Relaxed crystal structures

KGaB2O5 (C2), relaxed in HSE06:
{"group": "C2", "cell": {"a": 6.129, "b": 8.788, "c": 4.83, "beta": 96.04}, "sites": [["K", "2b", 0, 0.745, 0.5], ["Ga", "2a", 0, 0.3432, 0], ["B", "4c", 0.8354, 0.0598, 0.1343], ["O", "2a", 0, -0.0095, 0], ["O", "4c", 0.8317, 0.2115, 0.1817], ["O", "4c", 0.6785, 0.9685, 0.2271]]}

KB3O5 (Pmc21), relaxed in HSE06:
{"group": "Pmc2_1", "cell": {"a": 3.713, "b": 8.807, "c": 8.701}, "sites": [["K", "2b", 0.5, 0.5196, 0.317], ["B", "2a", 0, 0.0264, 0.0536], ["B", "2a", 0, 0.1201, 0.3086], ["B", "2a", 0, 0.2995, 0.0939], ["O", "2a", 0, 0.1002, 0.4635], ["O", "2a", 0, -0.0003, 0.2093], ["O", "2a", 0, 0.17, -0.0025], ["O", "2a", 0, 0.2655, 0.2547], ["O", "2a", 0, 0.4381, 0.045]]}

KHB2O4 (P1), relaxed in HSE06:
{"group": "P1", "cell": {"a": 4.42, "b": 5.875, "c": 4.061, "alpha": 82.74, "beta": 81.11, "gamma": 100.99}, "sites": [["K", "1a", 0.01, 0.634, 0.5], ["H", "1a", 0.4314, 0.5404, 0.0172], ["B", "1a", 0.3314, 0.2008, -0.0787], ["B", "1a", 0.7641, 0.9814, 0.9692], ["O", "1a", 1.0963, 1.021, 0.8917], ["O", "1a", 0.6382, 0.1772, -0.1173], ["O", "1a", 0.2631, 0.4093, -0.0182], ["O", "1a", 0.6085, 0.7699, 1.1085]]}

KBO2 (R32), relaxed in HSE06:
{"group": "R32", "cell": {"a": 7.377, "c": 12.287}, "sites": [["K", "3b", 0, 0, 0.5], ["K", "6c", 0, 0, 0.2346], ["B", "9d", 0.1954, 0, 0], ["O", "9d", 0.3727, 0, 0], ["O", "9d", 0.8136, 0, 0]]}

NaBO2 (Cmc21), relaxed in HSE06:
{"group": "Cmc2_1", "cell": {"a": 4.087, "b": 11.56, "c": 4.458}, "sites": [["Na", "4a", 0, 0.2305, 0.504], ["B", "4a", 0, 0.0593, 0.0707], ["O", "4a", 0, 0.0359, 0.3816], ["O", "4a", 0, 0.1699, 0.9908]]}
